Relaxed point defects in Mg3Ta2O8 (C2/c)

Each is one defect in a periodic cell, named by the atoms that it adds and removes. Nearby atoms may have rearranged, and its site needn't be the most stable one. Unless it was free, the lattice is the bulk crystal's, which may come from another functional.

One O vacancy (Mg24O63Ta16, charge +2), loosely relaxed in r2SCAN:
103
Lattice="-4.7634 0 -8.6043 8.8938 -8.4046 0.0708 -8.8938 -8.4046 -0.0708" pbc="T T T"
Mg -10.679 -8.144 -8.61
Mg -6.19 -12.41 -8.545
Mg -1.775 -8.153 -8.494
O -4.595 -11.455 -7.965
O -4.555 -3.249 -7.982
O -9.076 -7.26 -7.944
O -0.157 -7.246 -7.857
O -9.358 -11.749 -7.752
O -4.871 -7.576 -7.732
O -0.416 -11.788 -7.645
Ta -4.564 -9.614 -7.498
Ta -8.983 -5.412 -7.546
Ta -0.174 -5.389 -7.48
Ta -4.573 -1.502 -7.453
O -2.243 -13.821 -7.357
O -6.684 -9.591 -7.383
O -11.647 -9.373 -7.388
O -7.097 -5.229 -7.372
O -7.185 -13.552 -7.33
O 2.353 -9.432 -7.297
O -2.259 -5.406 -7.32
O -2.694 -9.385 -7.243
Mg -5.735 -6.337 -6.486
Mg -1.361 -2.136 -6.457
Mg -1.327 -10.556 -6.441
Mg 2.744 -5.939 -5.861
O -8.931 -9.327 -5.725
O -4.477 -13.425 -5.621
O 0.027 -9.361 -5.619
O -4.457 -5.163 -5.552
O -0.469 -13.883 -5.53
O 4.045 -9.862 -5.461
O -4.926 -9.676 -5.537
O -0.449 -5.399 -5.509
Ta -2.617 -13.769 -5.419
Ta -7.069 -9.571 -5.445
Ta -2.581 -5.385 -5.355
Ta 1.872 -9.62 -5.337
O -6.652 -7.554 -5.253
O -2.192 -11.771 -5.187
O 2.397 -7.666 -5.166
O -2.242 -3.329 -5.191
O -2.688 -15.641 -5.085
O 1.847 -11.481 -4.995
O -7.064 -11.415 -4.993
O -2.568 -7.245 -4.973
Mg -9.894 -8.05 -4.595
Mg -5.376 -12.168 -4.373
Mg -0.946 -8.154 -4.391
Mg -5.394 -3.9 -4.373
Mg -3.751 -8.732 -4.274
Mg 0.633 -12.922 -4.228
Mg 5.054 -8.675 -4.209
Mg 0.585 -4.403 -4.165
O 2.259 -5.435 -3.833
O -2.112 -9.587 -3.614
O -6.613 -5.344 -3.616
O -2.161 -1.083 -3.639
O -2.527 -13.467 -3.404
O 1.969 -9.277 -3.363
O -7.1 -9.17 -3.434
O -2.456 -5.008 -3.38
Ta -6.521 -7.198 -3.294
O -8.839 -7.023 -3.252
Ta -2.14 -11.44 -3.193
Ta -2.188 -2.936 -3.214
O -4.262 -11.314 -3.072
O -4.688 -7.462 -3.063
O 0.184 -7.283 -3.066
Ta 2.288 -7.261 -3.141
O -4.284 -2.956 -3.06
O -0.269 -11.723 -2.938
O 4.157 -7.468 -2.926
O -0.309 -3.161 -2.927
Mg -3.45 -14.656 -2.153
Mg -3.379 -6.257 -2.196
Mg 1.059 -10.521 -2.121
Mg -7.878 -10.402 -2.143
O -7.014 -7.244 -1.369
Ta -0.222 -15.61 -1.343
O 2.391 -11.673 -1.255
O -2.106 -7.478 -1.309
O 2.358 -3.235 -1.328
O -2.529 -11.463 -1.241
O 6.801 -7.427 -1.214
O 1.965 -7.091 -1.216
O -2.504 -2.927 -1.239
Ta -4.645 -11.397 -1.125
Ta -0.239 -7.29 -1.127
Ta 4.265 -11.416 -1.027
O 0.224 -9.254 -0.908
O 4.484 -5.053 -0.873
O -4.255 -5.045 -0.938
O -0.17 -5.419 -0.842
O -4.675 -9.548 -0.725
O 0.107 -0.656 -0.674
O 4.241 -9.567 -0.597
O -0.16 -13.948 -0.486
Mg 1.532 -4.681 -0.244
Mg -1.441 -4.121 -0.127
Mg 1.427 -12.862 -0.024
Mg -3.07 -8.648 -0.045
Mg 5.852 -8.639 0.023

One O vacancy (Mg24O63Ta16, charge +1, atomic moments summing to 0.4 μB), loosely relaxed in r2SCAN:
103
Lattice="-4.7634 0 -8.6043 8.8938 -8.4046 0.0708 -8.8938 -8.4046 -0.0708" pbc="T T T"
Mg -6.19 -12.404 -8.563
Mg -10.652 -8.123 -8.576
Mg -1.779 -8.153 -8.524
O -4.537 -3.113 -8.008
O -4.6 -11.447 -7.948
O -9.03 -7.25 -7.933
O -0.171 -7.251 -7.859
O -9.39 -11.758 -7.754
O -0.402 -11.77 -7.655
O -4.869 -7.565 -7.723
Ta -4.56 -9.604 -7.506
Ta -8.976 -5.394 -7.539
Ta -0.167 -5.393 -7.487
Ta -4.569 -1.314 -7.502
O -6.683 -9.575 -7.383
O -11.612 -9.342 -7.37
O -7.093 -5.193 -7.359
O -2.218 -13.81 -7.342
O -7.184 -13.539 -7.316
O 2.264 -9.557 -7.315
O -2.684 -9.387 -7.276
O -2.266 -5.413 -7.342
Mg -5.768 -6.353 -6.478
Mg -1.333 -10.555 -6.448
Mg -1.374 -2.135 -6.446
Mg 2.871 -6.06 -6.014
O -8.929 -9.356 -5.679
O -4.433 -13.459 -5.624
O 0.001 -9.381 -5.593
O -4.477 -5.171 -5.582
O -0.441 -13.846 -5.516
O -4.909 -9.658 -5.55
O 4.014 -9.72 -5.494
O -0.473 -5.417 -5.522
Ta -2.57 -13.777 -5.395
Ta -7.056 -9.571 -5.442
Ta 1.863 -9.633 -5.358
Ta -2.6 -5.397 -5.381
O -2.193 -11.758 -5.18
O 2.255 -7.656 -5.189
O -6.675 -7.559 -5.233
O -2.264 -3.351 -5.206
O -2.609 -15.64 -5.026
O -7.035 -11.424 -5.029
O -2.585 -7.257 -4.997
O 1.864 -11.483 -4.949
Mg -9.868 -8.116 -4.484
Mg -5.37 -12.217 -4.395
Mg -0.951 -8.139 -4.387
Mg -5.407 -3.954 -4.355
Mg -3.779 -8.711 -4.256
Mg 0.638 -12.898 -4.196
Mg 5.077 -8.664 -4.221
Mg 0.627 -4.429 -4.241
O 2.288 -5.438 -3.865
O -2.137 -9.56 -3.594
O -6.635 -5.369 -3.599
O -2.186 -1.128 -3.624
O -2.502 -13.452 -3.39
O 1.97 -9.264 -3.363
O -7.013 -9.225 -3.434
O -2.499 -5.036 -3.4
Ta -2.144 -11.414 -3.191
Ta 2.276 -7.253 -3.175
Ta -6.569 -7.224 -3.242
Ta -2.184 -2.984 -3.222
O -4.266 -11.333 -3.083
O -8.792 -7.151 -3.144
O 0.164 -7.234 -3.064
O -4.303 -2.988 -3.069
O -4.712 -7.459 -3.037
O 4.155 -7.443 -2.972
O -0.303 -3.22 -2.996
O -0.273 -11.682 -2.937
Mg -3.432 -14.664 -2.167
Mg -7.88 -10.457 -2.188
Mg -3.399 -6.26 -2.177
Mg 1.065 -10.495 -2.122
O 2.373 -3.262 -1.355
O -2.093 -7.456 -1.307
O -6.99 -7.235 -1.311
O -2.513 -2.977 -1.262
Ta -0.23 -15.653 -1.183
O 2.377 -11.665 -1.242
O -2.53 -11.422 -1.238
O 6.788 -7.423 -1.174
O 1.955 -7.111 -1.242
Ta -4.646 -11.399 -1.13
Ta -0.222 -7.25 -1.116
Ta 4.254 -11.42 -1.043
O 0.203 -9.238 -0.91
O -4.293 -5.051 -0.931
O 4.538 -5.048 -0.875
O 0.085 -0.808 -0.855
O -0.178 -5.386 -0.773
O -4.667 -9.551 -0.718
O 4.24 -9.563 -0.637
O -0.175 -13.874 -0.543
Mg 1.479 -4.56 -0.161
Mg -3.052 -8.652 -0.067
Mg 1.421 -12.872 -0.013
Mg 5.836 -8.649 0.034
Mg -1.412 -4.025 -0.043

One Mg vacancy (Mg23O64Ta16, charge -2), loosely relaxed in r2SCAN:
103
Lattice="-4.7634 0 -8.6043 8.8938 -8.4046 0.0708 -8.8938 -8.4046 -0.0708" pbc="T T T"
Mg -10.603 -8.181 -8.649
Mg -6.182 -12.328 -8.52
Mg -1.775 -7.911 -8.319
O -8.994 -7.265 -7.986
O 0.023 -7.253 -7.869
O -4.556 -11.479 -7.805
O -4.714 -2.964 -7.788
O -4.901 -15.891 -7.717
O -9.45 -11.815 -7.74
O -0.443 -11.76 -7.664
O -4.9 -7.547 -7.73
Ta -8.973 -5.409 -7.59
Ta -4.557 -9.596 -7.529
Ta -0.108 -5.393 -7.464
Ta -4.563 -1.182 -7.509
O -2.226 -13.82 -7.357
O -6.687 -9.635 -7.375
O -11.564 -9.344 -7.391
O -7.104 -5.172 -7.38
O -7.109 -13.542 -7.298
O 2.177 -9.498 -7.3
O -2.685 -9.329 -7.26
O -2.13 -5.853 -7.281
Mg -5.787 -6.34 -6.493
Mg -1.36 -10.537 -6.434
Mg 3.074 -6.339 -6.371
Mg -1.414 -2.169 -6.442
O -0.422 -13.8 -5.562
O -4.444 -13.61 -5.572
O -4.925 -9.559 -5.551
O -8.923 -9.422 -5.648
O -4.458 -5.229 -5.585
O 3.982 -9.537 -5.481
O -0.042 -9.388 -5.523
Ta -2.568 -5.437 -5.454
O -0.436 -5.292 -5.501
Ta -2.553 -13.788 -5.405
Ta -7.034 -9.608 -5.418
Ta 1.854 -9.569 -5.377
O -6.731 -7.542 -5.256
O -2.237 -11.778 -5.206
O -2.359 -3.385 -5.231
O 2.166 -7.546 -5.146
O -2.514 -15.646 -5.001
O -6.986 -11.456 -5.007
O 1.92 -11.441 -5.031
O -2.558 -7.248 -4.856
Mg -9.84 -8.194 -4.4
Mg -5.372 -3.938 -4.426
Mg 0.663 -12.807 -4.283
Mg -5.399 -12.388 -4.35
Mg -0.981 -8.211 -4.255
Mg -3.822 -8.66 -4.226
Mg 5.103 -8.611 -4.212
Mg 0.656 -4.451 -4.146
O -6.649 -5.325 -3.659
O -2.227 -1.173 -3.653
O -2.235 -9.6 -3.598
O 2.266 -5.376 -3.552
O -2.432 -13.469 -3.4
O 1.979 -9.269 -3.372
O -6.998 -9.224 -3.442
O -2.491 -5.032 -3.394
Ta -6.648 -7.183 -3.27
Ta -2.157 -11.443 -3.164
Ta -2.217 -3.041 -3.227
O -4.257 -11.477 -3.083
O -8.751 -7.188 -3.125
O 0.173 -7.227 -3.066
Ta 2.277 -7.233 -3.143
O -4.341 -2.991 -3.065
O -0.254 -11.606 -3.035
O -4.773 -7.425 -3.02
O 4.174 -7.415 -2.972
O -0.332 -3.174 -3.041
Mg -3.389 -14.656 -2.179
Mg -3.372 -6.279 -2.185
Mg 1.061 -10.448 -2.123
Mg 0.978 -2.047 -2.116
O -2.078 -7.53 -1.372
O 2.378 -3.139 -1.429
O 6.828 -7.44 -1.286
O -6.973 -7.18 -1.3
O -2.532 -2.94 -1.256
O 2.354 -11.632 -1.228
O -2.475 -11.383 -1.244
O 1.905 -7.294 -1.222
Ta -0.199 -15.582 -1.08
Ta -4.746 -11.461 -1.141
Ta -0.201 -7.15 -1.101
Ta 4.235 -11.369 -1.034
O -4.296 -5.033 -0.955
O 0.088 -9.325 -0.873
O -0.382 -5.364 -0.902
O 4.626 -5.054 -0.86
O 0.11 -0.808 -0.896
O -0.192 -13.71 -0.735
O -4.614 -9.591 -0.746
O 4.198 -9.525 -0.62
Mg -2.985 -8.735 -0.14
Mg 5.876 -8.671 -0.081
Mg 1.418 -12.857 -0.022
Mg -1.345 -3.956 -0.016

One Ta vacancy (Mg24O64Ta15, charge -5), loosely relaxed in r2SCAN:
103
Lattice="-4.7634 0 -8.6043 8.8938 -8.4046 0.0708 -8.8938 -8.4046 -0.0708" pbc="T T T"
Mg -10.643 -8.245 -8.6
Mg -6.177 -12.35 -8.538
Mg -6.224 -3.671 -8.288
Mg 1.146 -8.483 -8.086
O -4.605 -11.365 -7.981
O -0.342 -7.133 -8.02
O -9.078 -7.297 -7.902
O -4.344 -3.129 -7.862
O -9.315 -11.725 -7.77
O -0.447 -11.787 -7.662
O -5.037 -7.538 -7.691
O -4.774 -16.006 -7.634
Ta -4.513 -9.468 -7.579
Ta -9.04 -5.425 -7.579
O 2.355 -10.053 -7.469
Ta -0.134 -5.365 -7.455
Ta -4.523 -1.276 -7.493
O -7.15 -13.566 -7.363
O -6.731 -9.666 -7.391
O -2.235 -13.779 -7.346
O -11.505 -9.426 -7.327
O -2.702 -9.413 -7.313
O -2.268 -5.215 -7.301
O -7.188 -5.142 -7.312
Mg -1.377 -10.54 -6.5
Mg -5.87 -6.317 -6.481
Mg -1.319 -2.189 -6.387
O 1.749 -7.88 -6.181
Mg 2.826 -6.297 -5.948
O -4.392 -13.545 -5.69
O -8.908 -9.387 -5.594
O -4.904 -9.422 -5.607
O -0.455 -13.826 -5.53
O -0.077 -9.589 -5.473
O 3.993 -9.494 -5.462
O -0.506 -5.434 -5.531
O -4.53 -5.221 -5.543
Ta -2.579 -13.837 -5.375
Ta -6.989 -9.566 -5.442
Ta -2.632 -5.387 -5.423
Ta 1.875 -9.588 -5.308
O -2.228 -11.769 -5.208
O -6.793 -7.472 -5.202
O -2.289 -3.363 -5.172
O 1.972 -11.546 -5.127
O -2.541 -7.252 -5.066
O -2.553 -15.684 -4.963
O -6.877 -11.311 -4.938
Mg -9.842 -8.181 -4.366
Mg -0.928 -8.186 -4.379
Mg 0.654 -12.76 -4.331
Mg -5.479 -12.503 -4.342
Mg -3.803 -8.559 -4.285
Mg -5.416 -3.97 -4.303
O 2.294 -5.593 -4.21
Mg 5.037 -8.683 -3.979
Mg 0.513 -5.234 -3.845
O -2.259 -9.535 -3.591
O -6.735 -5.297 -3.551
O 1.922 -9.297 -3.481
O -2.124 -1.208 -3.549
O -2.441 -13.456 -3.39
O -6.913 -9.188 -3.401
O -2.568 -5.056 -3.413
Ta -2.165 -11.396 -3.245
Ta -6.665 -7.174 -3.208
Ta -2.109 -3.072 -3.183
O -4.289 -11.466 -3.124
O -4.757 -7.342 -3.072
O -0.21 -6.957 -3.069
O -4.304 -2.936 -3.067
O -0.273 -11.58 -3.035
O -8.776 -7.26 -3.009
O -0.245 -3.406 -3.032
O 4.415 -7.594 -2.593
Mg -7.824 -10.531 -2.31
Mg 1.054 -10.398 -2.152
Mg -3.274 -14.693 -2.096
Mg -3.377 -6.265 -2.118
O 2.378 -3.33 -1.374
O -2.491 -11.408 -1.29
O -6.905 -7.178 -1.25
O -2.514 -3.116 -1.27
Ta -4.648 -11.457 -1.174
O 2.4 -11.539 -1.247
O -2.147 -7.438 -1.218
Ta -0.166 -7.05 -1.155
Ta 4.305 -11.346 -1.022
O 0.218 -9.116 -0.968
Mg 3.334 -7.789 -1.025
O 1.712 -6.68 -0.97
Ta -0.159 -15.621 -0.926
O 6.873 -7.41 -0.94
O -4.378 -5.059 -0.94
O 4.633 -4.999 -0.888
O 0.274 -0.895 -0.885
O -4.622 -9.576 -0.804
O -0.117 -13.73 -0.694
O -0.462 -5.223 -0.653
O 4.419 -9.553 -0.528
Mg 1.412 -4.703 -0.229
Mg -3.028 -8.667 -0.068
Mg 1.435 -12.76 -0.012

One Ta vacancy (Mg24O64Ta15, charge -4, atomic moments summing to 0.8 μB), loosely relaxed in r2SCAN:
103
Lattice="-4.7634 0 -8.6043 8.8938 -8.4046 0.0708 -8.8938 -8.4046 -0.0708" pbc="T T T"
Mg -10.641 -8.229 -8.594
Mg -6.18 -12.334 -8.531
Mg -6.236 -3.666 -8.282
Mg 1.149 -8.485 -8.085
O -4.598 -11.366 -7.979
O -0.323 -7.122 -8.034
O -9.069 -7.289 -7.896
O -9.309 -11.728 -7.761
O -4.352 -3.123 -7.84
O -0.447 -11.76 -7.674
O -5.024 -7.543 -7.683
O -4.82 -15.986 -7.635
Ta -4.506 -9.471 -7.575
Ta -9.034 -5.417 -7.601
O 2.346 -10.044 -7.452
Ta -4.525 -1.275 -7.487
O -6.734 -9.667 -7.378
Ta -0.126 -5.356 -7.437
O -2.23 -13.779 -7.348
O -7.132 -13.564 -7.341
O -11.513 -9.405 -7.319
O -2.692 -9.399 -7.318
O -2.246 -5.226 -7.292
O -7.19 -5.137 -7.298
Mg -1.392 -10.543 -6.48
Mg -5.884 -6.336 -6.469
Mg -1.336 -2.194 -6.393
O 1.744 -7.863 -6.15
Mg 2.934 -6.352 -6.119
O -4.384 -13.573 -5.695
O -4.9 -9.487 -5.593
O -8.905 -9.437 -5.571
O -0.465 -13.809 -5.533
O -0.083 -9.578 -5.476
O 3.983 -9.465 -5.462
O -0.484 -5.433 -5.512
O -4.525 -5.235 -5.547
Ta -2.546 -13.835 -5.37
Ta -6.993 -9.633 -5.436
Ta -2.632 -5.392 -5.412
Ta 1.86 -9.588 -5.288
O -2.257 -11.766 -5.199
O -6.79 -7.534 -5.209
O -2.296 -3.364 -5.168
O 1.971 -11.545 -5.107
O -2.539 -7.255 -5.052
O -6.89 -11.429 -4.996
O -2.553 -15.68 -4.941
Mg -5.355 -12.425 -4.415
Mg -9.847 -8.212 -4.367
Mg -0.917 -8.168 -4.366
Mg 0.662 -12.773 -4.325
Mg -3.8 -8.582 -4.286
Mg -5.42 -3.989 -4.307
O 2.315 -5.555 -4.242
Mg 5.02 -8.647 -3.994
Mg 0.435 -5.197 -3.801
O -2.236 -9.532 -3.589
O -6.73 -5.341 -3.583
O 1.93 -9.283 -3.469
O -2.173 -1.195 -3.537
O -2.445 -13.449 -3.387
O -6.909 -9.252 -3.409
O -2.545 -5.061 -3.406
Ta -2.146 -11.385 -3.23
Ta -6.664 -7.214 -3.225
Ta -2.127 -3.065 -3.181
O -4.28 -11.446 -3.109
O -4.76 -7.37 -3.07
O -0.157 -6.935 -3.069
O -4.305 -2.969 -3.07
O -0.263 -11.588 -3.03
O -8.777 -7.286 -3.023
O -0.253 -3.388 -3.019
O 4.303 -7.471 -2.657
Mg -7.838 -10.534 -2.258
Mg 1.06 -10.395 -2.151
Mg -3.274 -14.66 -2.087
Mg -3.382 -6.274 -2.126
O 2.377 -3.343 -1.358
O 2.397 -11.547 -1.253
O -2.491 -11.396 -1.284
O -6.922 -7.197 -1.262
O -2.522 -3.099 -1.265
Ta -4.654 -11.44 -1.161
O -2.139 -7.441 -1.235
Ta -0.171 -7.044 -1.143
Ta 4.295 -11.334 -1.028
O 0.238 -9.103 -0.965
Mg 3.313 -7.771 -0.991
O 6.855 -7.424 -0.985
O 1.715 -6.644 -0.977
Ta -0.168 -15.624 -0.95
O -4.37 -5.059 -0.944
O 4.648 -4.988 -0.873
O 0.253 -0.888 -0.868
O -4.624 -9.569 -0.785
O -0.134 -13.737 -0.691
O 4.412 -9.515 -0.616
O -0.465 -5.22 -0.649
Mg 1.405 -4.704 -0.199
Mg -3.019 -8.66 -0.063
Mg 1.432 -12.767 -0.019

One interstitial O atom (Mg24O65Ta16, charge -2), loosely relaxed in r2SCAN:
105
Lattice="-4.7634 0 -8.6043 8.8938 -8.4046 0.0708 -8.8938 -8.4046 -0.0708" pbc="T T T"
Mg -10.712 -8.222 -8.635
Mg -6.186 -4.025 -8.579
Mg -6.121 -12.334 -8.542
Mg 0.989 -8.629 -8.506
O -4.453 -11.347 -8.445
Mg -1.9 -8.069 -8.361
O -9.183 -7.265 -7.853
O -9.335 -11.72 -7.768
O -4.674 -7.473 -7.832
O -0.217 -7.212 -7.78
O -4.651 -3.084 -7.822
O -4.871 -16.002 -7.717
O -0.365 -11.768 -7.622
Ta -8.961 -5.391 -7.553
Ta -4.698 -9.613 -7.507
Ta -0.109 -5.333 -7.458
Ta -4.561 -1.218 -7.53
O -7.11 -13.573 -7.353
O -11.566 -9.449 -7.361
O -6.728 -9.266 -7.421
O -7.079 -5.347 -7.381
O -2.237 -13.685 -7.344
O 2.205 -9.573 -7.308
O -2.246 -5.355 -7.341
O -2.784 -9.422 -7.24
Mg -1.393 -10.558 -6.477
Mg -5.726 -6.704 -6.363
Mg 3.069 -6.402 -6.432
Mg -1.284 -2.134 -6.353
O -5.481 -10.953 -6.153
O -4.488 -13.69 -5.59
O -0.009 -9.456 -5.584
O -8.801 -9.423 -5.648
O -5.019 -8.664 -5.64
O -0.402 -13.85 -5.508
O 4.017 -9.542 -5.495
O -4.473 -5.321 -5.544
O -0.43 -5.272 -5.527
Ta -2.618 -13.781 -5.426
Ta -6.884 -9.647 -5.388
Ta -2.578 -5.379 -5.38
Ta 1.885 -9.623 -5.343
O -2.341 -15.641 -5.168
O -2.233 -11.78 -5.211
O 2.153 -7.591 -5.188
O -7.162 -7.429 -5.156
O -2.307 -3.339 -5.195
O 1.975 -11.491 -5.056
Mg -9.242 -7.57 -5.034
O -2.377 -7.226 -5.011
Mg -5.504 -12.26 -4.569
O -7.27 -11.337 -4.465
Mg -5.381 -4.02 -4.363
Mg 0.669 -12.769 -4.273
Mg 5.29 -8.555 -4.347
Mg -3.74 -8.47 -4.264
Mg -0.875 -8.24 -4.304
Mg 0.55 -4.59 -3.965
O -2.25 -9.562 -3.602
O 2.303 -5.402 -3.61
O -6.693 -5.284 -3.573
O -2.227 -1.162 -3.559
O -2.498 -13.476 -3.421
O 1.852 -9.288 -3.354
O -6.705 -9.144 -3.405
O -2.487 -5.043 -3.415
Ta -2.193 -11.431 -3.212
Ta 2.332 -7.249 -3.196
Ta -6.639 -7.149 -3.2
Ta -2.221 -2.956 -3.188
O -4.328 -11.465 -3.117
O 4.224 -7.446 -3.089
O -4.736 -7.261 -3.067
O -8.79 -7.237 -3.088
O 0.166 -7.109 -3.099
O -0.304 -11.604 -3.036
O -4.316 -3.049 -3.044
O -0.404 -3.298 -2.82
Mg -7.804 -10.491 -2.466
Mg -3.43 -14.662 -2.171
Mg -3.413 -6.164 -2.177
Mg 0.955 -10.525 -1.911
O 2.436 -11.707 -1.342
O -2.527 -11.451 -1.274
O -2.117 -7.315 -1.295
O 1.972 -7.235 -1.28
O -6.984 -7.105 -1.263
O 2.341 -3.191 -1.259
Ta -4.677 -11.408 -1.173
O -2.567 -2.99 -1.195
Ta -0.286 -15.692 -1.128
O 6.723 -7.46 -1.147
Ta -0.212 -7.165 -1.135
Ta 4.264 -11.38 -1.018
O -0.017 -9.16 -0.947
O -4.335 -5.055 -0.899
O 4.545 -5.046 -0.866
O 0.233 -0.877 -0.933
O -4.628 -9.529 -0.828
O -0.125 -5.294 -0.793
O -0.242 -13.837 -0.704
O 4.147 -9.538 -0.556
Mg 1.453 -12.981 -0.218
Mg -3.108 -8.527 -0.112
Mg 1.406 -4.385 -0.013

One interstitial O atom (Mg24O65Ta16, charge -1, atomic moments summing to 0.9 μB), loosely relaxed in r2SCAN:
105
Lattice="-4.7634 0 -8.6043 8.8938 -8.4046 0.0708 -8.8938 -8.4046 -0.0708" pbc="T T T"
Mg -10.677 -8.189 -8.618
Mg -6.171 -3.971 -8.586
Mg 1.026 -8.636 -8.542
Mg -1.827 -8.087 -8.408
O -4.534 -11.403 -8.313
O -9.365 -11.722 -7.756
O -4.862 -7.523 -7.767
O -9.125 -7.263 -7.822
O -0.172 -7.208 -7.812
O -4.615 -3.058 -7.842
O -4.887 -15.983 -7.739
O -0.404 -11.752 -7.64
Ta -8.998 -5.367 -7.565
Ta -4.653 -9.618 -7.523
Ta -0.104 -5.334 -7.46
Ta -4.549 -1.191 -7.526
O -7.103 -13.542 -7.364
O -6.729 -9.527 -7.4
O -11.56 -9.411 -7.36
O -7.111 -5.244 -7.387
O -2.246 -13.705 -7.344
O 2.212 -9.583 -7.317
O -2.76 -9.395 -7.267
O -2.246 -5.382 -7.35
Mg -1.383 -10.538 -6.462
Mg -5.833 -6.483 -6.418
Mg 3.065 -6.385 -6.438
Mg -1.312 -2.126 -6.349
O -5.155 -10.844 -5.916
O -4.501 -13.671 -5.577
O -8.833 -9.397 -5.646
O -0.002 -9.419 -5.605
O -5 -8.831 -5.587
O -4.484 -5.28 -5.571
O -0.404 -13.851 -5.509
O 4.013 -9.522 -5.496
O -0.44 -5.32 -5.53
Ta -2.628 -13.778 -5.415
Ta -6.946 -9.668 -5.39
Ta 1.887 -9.599 -5.359
Ta -2.588 -5.386 -5.392
O -2.354 -15.632 -5.153
O -2.212 -11.781 -5.214
O 2.148 -7.562 -5.174
O -7.097 -7.463 -5.215
O -2.299 -3.356 -5.195
Mg -9.243 -7.533 -5.069
O 1.951 -11.462 -5.02
O -2.421 -7.237 -5.023
O -7.278 -11.412 -4.647
Mg -5.487 -12.298 -4.461
Mg -5.39 -4 -4.369
Mg 0.657 -12.773 -4.262
Mg 5.284 -8.553 -4.325
Mg -0.866 -8.188 -4.341
Mg -3.711 -8.505 -4.21
Mg 0.532 -4.621 -3.977
O -2.191 -9.554 -3.615
O -6.685 -5.318 -3.625
O -2.243 -1.185 -3.557
O 2.288 -5.388 -3.548
O -2.514 -13.465 -3.42
O 1.852 -9.26 -3.359
O -6.767 -9.186 -3.424
O -2.501 -5.062 -3.417
Ta -2.194 -11.418 -3.222
Ta -6.633 -7.173 -3.217
Ta 2.325 -7.243 -3.176
Ta -2.224 -2.975 -3.19
O -4.318 -11.427 -3.1
O 4.212 -7.44 -3.069
O -4.735 -7.3 -3.069
O -8.769 -7.242 -3.127
O 0.143 -7.093 -3.076
O -0.309 -11.621 -3.011
O -4.327 -3.054 -3.048
O -0.389 -3.305 -2.835
Mg -7.842 -10.479 -2.401
Mg -3.434 -14.659 -2.169
Mg -3.417 -6.187 -2.162
Mg 0.981 -10.49 -2.009
O 2.396 -11.671 -1.319
O -2.538 -11.414 -1.286
O -2.122 -7.361 -1.28
O 1.945 -7.237 -1.25
O -6.968 -7.141 -1.289
O 2.346 -3.187 -1.28
Ta -0.273 -15.695 -1.162
Ta -4.672 -11.39 -1.152
O 6.739 -7.455 -1.184
O -2.581 -3.003 -1.204
Ta -0.223 -7.175 -1.115
Ta 4.244 -11.376 -1.033
O 0.052 -9.182 -0.924
O -4.372 -5.063 -0.909
O 4.563 -5.028 -0.865
O 0.21 -0.871 -0.934
O -0.211 -13.838 -0.768
O -4.617 -9.517 -0.797
O -0.133 -5.32 -0.731
O 4.175 -9.528 -0.599
Mg 1.434 -12.951 -0.187
Mg -1.389 -12.4 -0.066
Mg -3.067 -8.583 -0.049
Mg 1.426 -4.386 -0.02
